Relaxed crystal structures

TlSbPo2 (R-3m), relaxed in r2SCAN+rVV10:
{"group": "R-3m", "cell": {"a": 4.55, "c": 23.56}, "sites": [["Tl", "3a", 0, 0, 0], ["Sb", "3b", 0, 0, 0.5], ["Po", "6c", 0, 0, 0.242]]}

Na2AuSb (R3m), relaxed in r2SCAN+rVV10:
{"group": "R3m", "cell": {"a": 4.804, "c": 14.287}, "sites": [["Sb", "3a", 0, 0, 0], ["Au", "3a", 0, 0, 0.3334], ["Na", "3a", 0, 0, 0.5493], ["Na", "3a", 0, 0, 0.7733]]}

Na2AgSb (R3m), relaxed in r2SCAN+rVV10:
{"group": "R3m", "cell": {"a": 4.872, "c": 14.042}, "sites": [["Sb", "3a", 0, 0, 0], ["Ag", "3a", 0, 0, 0.321], ["Na", "3a", 0, 0, 0.5446], ["Na", "3a", 0, 0, 0.7709]]}

K2AuSb (R3m), relaxed in r2SCAN+rVV10:
{"group": "R3m", "cell": {"a": 4.981, "c": 16.562}, "sites": [["Sb", "3a", 0, 0, 0], ["Au", "3a", 0, 0, 0.3306], ["K", "3a", 0, 0, 0.5479], ["K", "3a", 0, 0, 0.7752]]}

K2AgSb (R3m), relaxed in r2SCAN+rVV10:
{"group": "R3m", "cell": {"a": 5.069, "c": 16.505}, "sites": [["Sb", "3a", 0, 0, 0], ["Ag", "3a", 0, 0, 0.3282], ["K", "3a", 0, 0, 0.5484], ["K", "3a", 0, 0, 0.7742]]}

Li2AuSb (R3m), relaxed in r2SCAN+rVV10:
{"group": "R3m", "cell": {"a": 4.642, "c": 12.574}, "sites": [["Sb", "3a", 0, 0, 0], ["Au", "3a", 0, 0, 0.3401], ["Li", "3a", 0, 0, 0.5517], ["Li", "3a", 0, 0, 0.7717]]}
